Relaxed structures: CuHg2GaTe4

In CuHg2GaTe4, a fraction x of the Te atoms was replaced by S. Every composition used one cell of 8 atoms with 4 of these sites, and the atoms and the lattice relaxed.

CuHg2GaTe4 (I-42m), relaxed in optPBE-vdW (VASP):
{"group": "I-42m", "cell": {"a": 6.357, "c": 13.009}, "sites": [["Cu", "2a", 0, 0, 0], ["Ga", "2b", 0, 0, 0.5], ["Hg", "4d", 0, 0.5, 0.25], ["Te", "8i", 0.2449, 0.2449, 0.8886]]}

CuHg2GaTe4 (I-42m), relaxed in HSEsol (our DFT code):
{"group": "I-42m", "cell": {"a": 6.205, "c": 12.523}, "sites": [["Cu", "2a", 0, 0, 0], ["Ga", "2b", 0, 0, 0.5], ["Hg", "4d", 0, 0.5, 0.25], ["Te", "8i", 0.2468, 0.2468, 0.8872]]}

CuHg2GaTe3S (Cm), relaxed in optPBE-vdW (VASP):
{"group": "Cm", "cell": {"a": 8.719, "b": 8.769, "c": 7.655, "beta": 124.17}, "sites": [["Cu", "2a", 0.4549, 0.5, 0.9802], ["Ga", "2a", 0.0155, 0.5, 0.9909], ["Hg", "4b", 0.0134, 0.2604, 0.5138], ["S", "2a", 0.1349, 0.5, 0.7782], ["Te", "2a", 0.1377, 0, 0.7845], ["Te", "4b", 0.1151, 0.242, 0.2194]]}

CuHg2GaTe3S (Cm), relaxed in HSE06 (our DFT code):
{"group": "Cm", "cell": {"a": 8.651, "b": 8.672, "c": 7.484, "beta": 124.63}, "sites": [["Cu", "2a", 0.4584, 0.5, 0.9815], ["Ga", "2a", 0.0145, 0.5, 0.9896], ["Hg", "4b", 0.0115, 0.2621, 0.5136], ["S", "2a", 0.1311, 0.5, 0.7751], ["Te", "2a", 0.1407, 0, 0.7807], ["Te", "4b", 0.1161, 0.2454, 0.2229]]}

CuHg2GaTe3S (Cm), relaxed in HSEsol (our DFT code):
{"group": "Cm", "cell": {"a": 8.523, "b": 8.564, "c": 7.392, "beta": 124.59}, "sites": [["Cu", "2a", 0.46, 0.5, 0.9802], ["Ga", "2a", 0.0149, 0.5, 0.9904], ["Hg", "4b", 0.011, 0.2638, 0.5144], ["S", "2a", 0.1333, 0.5, 0.7755], ["Te", "2a", 0.139, 0, 0.7794], ["Te", "4b", 0.1154, 0.2441, 0.2228]]}

CuHg2GaTe2S2 (C2), relaxed in optPBE-vdW (VASP):
{"group": "C2", "cell": {"a": 13.727, "b": 6.04, "c": 5.928, "beta": 115.27}, "sites": [["Cu", "2a", 0, 0.0729, 0], ["Ga", "2b", 0, 0.4669, 0.5], ["Hg", "4c", 0.2442, 0.4773, 0.2636], ["S", "4c", 0.1076, 0.2447, 0.3708], ["Te", "4c", 0.1071, 0.758, 0.87]]}

CuHg2GaTe2S2 (C2), relaxed in HSE06 (our DFT code):
{"group": "C2", "cell": {"a": 13.327, "b": 5.972, "c": 5.913, "beta": 115.62}, "sites": [["Cu", "2a", 0, 0.0589, 0], ["Ga", "2b", 0, 0.4626, 0.5], ["Hg", "4c", 0.2477, 0.4902, 0.272], ["S", "4c", 0.1101, 0.2486, 0.3694], ["Te", "4c", 0.1092, 0.7504, 0.8647]]}

CuHg2GaTe2S2 (C2), relaxed in HSEsol (our DFT code):
{"group": "C2", "cell": {"a": 13.176, "b": 5.886, "c": 5.838, "beta": 115.65}, "sites": [["Cu", "2a", 0, 0.0565, 0], ["Ga", "2b", 0, 0.4627, 0.5], ["Hg", "4c", 0.2482, 0.4916, 0.2759], ["S", "4c", 0.11, 0.2472, 0.3669], ["Te", "4c", 0.1096, 0.7515, 0.8659]]}

CuHg2GaTe2S2 (C2), relaxed in LDA (CP2K):
{"group": "C2", "cell": {"a": 13.228, "b": 5.833, "c": 5.789, "beta": 115.51}, "sites": [["Cu", "2a", 0, 0.0555, 0], ["Ga", "2b", 0, 0.4625, 0.5], ["Hg", "4c", 0.2487, 0.4925, 0.2826], ["S", "4c", 0.1081, 0.2435, 0.3596], ["Te", "4c", 0.1098, 0.7551, 0.8687]]}

CuHg2GaTeS3 (Cm), relaxed in optPBE-vdW (VASP):
{"group": "Cm", "cell": {"a": 8.321, "b": 8.099, "c": 7.326, "beta": 124.5}, "sites": [["Cu", "2a", 0.48, 0.5, 0.0218], ["Ga", "2a", 0.0192, 0.5, 0.0052], ["Hg", "4b", 0.0005, 0.2606, 0.4829], ["S", "2a", 0.1434, 0.5, 0.7896], ["S", "4b", 0.1121, 0.2523, 0.2154], ["Te", "2a", 0.1321, 0, 0.7869]]}

CuHg2GaTeS3 (Cm), relaxed in HSE06 (our DFT code):
{"group": "Cm", "cell": {"a": 8.242, "b": 8.098, "c": 7.12, "beta": 124.89}, "sites": [["Cu", "2a", 0.4819, 0.5, 0.0186], ["Ga", "2a", 0.0213, 0.5, 0.0076], ["Hg", "4b", 0.497, 0.2385, 0.4834], ["S", "2a", 0.1387, 0.5, 0.7831], ["S", "4b", 0.1139, 0.2565, 0.22], ["Te", "2a", 0.1362, 0, 0.7837]]}

CuHg2GaTeS3 (Cm), relaxed in HSEsol (our DFT code):
{"group": "Cm", "cell": {"a": 8.137, "b": 7.98, "c": 7.043, "beta": 124.87}, "sites": [["Cu", "2a", 0.4834, 0.5, 0.0204], ["Ga", "2a", 0.021, 0.5, 0.0069], ["Hg", "4b", 0.496, 0.2369, 0.4827], ["S", "2a", 0.141, 0.5, 0.7837], ["S", "4b", 0.1137, 0.2547, 0.2201], ["Te", "2a", 0.135, 0, 0.7834]]}

CuHg2GaS4 (I-42m), relaxed in optPBE-vdW (VASP):
{"group": "I-42m", "cell": {"a": 5.629, "c": 11.708}, "sites": [["Cu", "2a", 0, 0, 0], ["Ga", "2b", 0, 0, 0.5], ["Hg", "4d", 0, 0.5, 0.25], ["S", "8i", 0.2495, 0.2495, 0.3938]]}

CuHg2GaS4 (I-42m), relaxed in HSEsol (our DFT code):
{"group": "I-42m", "cell": {"a": 5.527, "c": 11.243}, "sites": [["Cu", "2a", 0, 0, 0], ["Ga", "2b", 0, 0, 0.5], ["Hg", "4d", 0, 0.5, 0.25], ["S", "8i", 0.2475, 0.2475, 0.3915]]}
